Relaxed structures: P63/mmc Ru(10-10) on F-43m ZnTe(110)

7 cells of Ru(10-10) on 3 of ZnTe(110), with [0001] along [1-10]; the film is strained by +0.9% and −3.4% in the plane and +1.0% along its normal. The learned potential PET-MAD placed the film on the substrate, for up to three pairs of terminations. DFT then relaxed up to 6 Å on each side of the interface, with the rest of the substrate held and the rest of the film rigid, and the same atoms of each slab alone.

The interface (Ru70Te27Zn27), relaxed in r2SCAN+rVV10:
124
Lattice="4.303 0 0 0 18.256 0 0 0 43.2" pbc="T T F"
Te 2.148 4.4 6.966
Te 2.148 10.485 6.966
Te 2.148 16.57 6.966
Zn 4.298 5.62 7.694
Zn 4.298 11.705 7.694
Zn 4.298 17.79 7.694
Zn 2.15 3.059 9.227
Zn 2.15 9.144 9.227
Zn 2.15 15.23 9.227
Te 4.3 1.528 9.332
Te 4.3 7.614 9.332
Te 4.3 13.699 9.332
Te 2.152 4.547 11.435
Te 2.152 10.633 11.435
Te 2.152 16.718 11.435
Zn 0.001 6.075 11.479
Zn 0.001 12.16 11.479
Zn 0.001 18.245 11.479
Te 0 1.521 13.601
Zn 2.151 3.043 13.601
Te 0 7.607 13.601
Zn 2.151 9.128 13.601
Te 0 13.692 13.601
Zn 2.151 15.213 13.601
Zn 0 0 15.753
Te 2.151 4.564 15.753
Zn 0 6.085 15.753
Te 2.151 10.649 15.753
Zn 0 12.171 15.753
Te 2.151 16.735 15.753
Te 0 1.521 17.904
Zn 2.151 3.043 17.904
Te 0 7.607 17.904
Zn 2.151 9.128 17.904
Te 0 13.692 17.904
Zn 2.151 15.213 17.904
Zn 0.028 0.006 20.032
Te 2.095 10.622 20.049
Zn 4.245 12.097 19.984
Te 2.176 16.784 20.002
Te 2.116 4.58 20.095
Zn 4.25 6.116 20.103
Zn 2.144 15.149 22.012
Te 4.298 13.683 22.064
Te 0.177 1.467 22.203
Zn 2.362 2.991 22.182
Zn 2.08 9.141 22.228
Te 4.232 7.626 22.291
Te 2.483 10.793 24.351
Te 2.589 16.34 24.402
Te 3.146 4.267 24.516
Zn 3.766 0.706 24.611
Zn 3.78 13.306 24.598
Zn 3.32 7.164 24.75
Ru 1.079 4.452 26.143
Ru 1.184 1.815 26.25
Ru 1.087 9.602 26.234
Ru 1.194 12.27 26.205
Ru 1.125 14.849 26.184
Ru 1.099 17.526 26.196
Ru 1.154 7.062 26.276
Ru 3.289 3.128 26.99
Ru 3.285 5.737 27.037
Ru 3.306 8.362 27.023
Ru 3.322 10.949 26.96
Ru 3.298 13.578 27.044
Ru 3.292 16.171 26.981
Ru 3.264 0.527 27.053
Ru 1.135 0.538 28.535
Ru 1.139 3.141 28.501
Ru 1.144 5.739 28.527
Ru 1.156 8.353 28.543
Ru 1.156 10.954 28.497
Ru 1.15 13.573 28.529
Ru 1.144 16.174 28.503
Ru 3.296 1.836 29.317
Ru 3.281 4.434 29.295
Ru 3.291 7.039 29.303
Ru 3.29 9.664 29.302
Ru 3.305 12.259 29.288
Ru 3.296 14.877 29.31
Ru 3.288 17.468 29.302
Ru 1.142 1.834 30.875
Ru 1.138 4.438 30.873
Ru 1.14 7.045 30.878
Ru 1.143 9.657 30.881
Ru 1.145 12.26 30.869
Ru 1.142 14.874 30.878
Ru 1.143 17.475 30.874
Ru 3.294 0.528 31.676
Ru 3.294 3.136 31.676
Ru 3.294 5.744 31.676
Ru 3.294 8.352 31.676
Ru 3.294 10.96 31.676
Ru 3.294 13.568 31.676
Ru 3.294 16.176 31.676
Ru 1.142 0.526 33.254
Ru 1.142 3.134 33.254
Ru 1.142 5.742 33.254
Ru 1.142 8.35 33.254
Ru 1.142 10.958 33.254
Ru 1.142 13.566 33.254
Ru 1.142 16.174 33.254
Ru 3.296 1.83 34.042
Ru 3.296 4.438 34.042
Ru 3.296 7.046 34.042
Ru 3.296 9.654 34.042
Ru 3.296 12.262 34.042
Ru 3.296 14.87 34.042
Ru 3.296 17.478 34.042
Ru 1.141 1.829 35.569
Ru 1.141 4.437 35.569
Ru 1.141 7.045 35.569
Ru 1.141 9.653 35.569
Ru 1.141 12.261 35.569
Ru 1.141 14.869 35.569
Ru 1.141 17.477 35.569
Ru 3.29 0.525 36.256
Ru 3.29 3.133 36.256
Ru 3.29 5.741 36.256
Ru 3.29 8.349 36.256
Ru 3.29 10.957 36.256
Ru 3.29 13.565 36.256
Ru 3.29 16.174 36.256

The strained slab of P63/mmc Ru(10-10) alone (Ru70), relaxed in r2SCAN+rVV10:
70
Lattice="4.303 0 0 0 18.256 0 0 0 23.04" pbc="T T F"
Ru 1.141 1.835 6.502
Ru 1.141 4.444 6.502
Ru 1.141 7.052 6.502
Ru 1.141 9.659 6.502
Ru 1.141 12.268 6.502
Ru 1.141 14.876 6.502
Ru 1.141 17.483 6.502
Ru 3.293 0.532 7.214
Ru 3.293 3.14 7.214
Ru 3.293 5.748 7.214
Ru 3.293 8.356 7.214
Ru 3.293 10.964 7.214
Ru 3.293 13.572 7.214
Ru 3.293 16.18 7.214
Ru 1.142 0.531 8.754
Ru 1.142 3.139 8.754
Ru 1.142 5.747 8.754
Ru 1.142 8.355 8.754
Ru 1.142 10.963 8.754
Ru 1.142 13.571 8.754
Ru 1.142 16.179 8.754
Ru 3.293 1.835 9.55
Ru 3.293 4.443 9.55
Ru 3.293 7.051 9.55
Ru 3.293 9.659 9.55
Ru 3.293 12.267 9.55
Ru 3.293 14.875 9.55
Ru 3.293 17.483 9.55
Ru 1.142 1.835 11.113
Ru 1.142 4.443 11.113
Ru 1.142 7.051 11.113
Ru 1.142 9.659 11.113
Ru 1.142 12.267 11.113
Ru 1.142 14.875 11.113
Ru 1.142 17.483 11.113
Ru 3.293 0.532 11.911
Ru 3.293 3.14 11.911
Ru 3.293 5.748 11.911
Ru 3.293 8.356 11.911
Ru 3.293 10.964 11.911
Ru 3.293 13.572 11.911
Ru 3.293 16.18 11.911
Ru 1.141 0.53 13.489
Ru 1.141 3.138 13.489
Ru 1.141 5.746 13.489
Ru 1.141 8.354 13.489
Ru 1.141 10.962 13.489
Ru 1.141 13.57 13.489
Ru 1.141 16.178 13.489
Ru 3.295 1.834 14.277
Ru 3.295 4.442 14.277
Ru 3.295 7.05 14.277
Ru 3.295 9.658 14.277
Ru 3.295 12.266 14.277
Ru 3.295 14.874 14.277
Ru 3.295 17.482 14.277
Ru 1.14 1.833 15.804
Ru 1.14 4.441 15.804
Ru 1.14 7.049 15.804
Ru 1.14 9.657 15.804
Ru 1.14 12.265 15.804
Ru 1.14 14.873 15.804
Ru 1.14 17.481 15.804
Ru 3.289 0.529 16.491
Ru 3.289 3.137 16.491
Ru 3.289 5.745 16.491
Ru 3.289 8.353 16.491
Ru 3.289 10.961 16.491
Ru 3.289 13.569 16.491
Ru 3.289 16.177 16.491
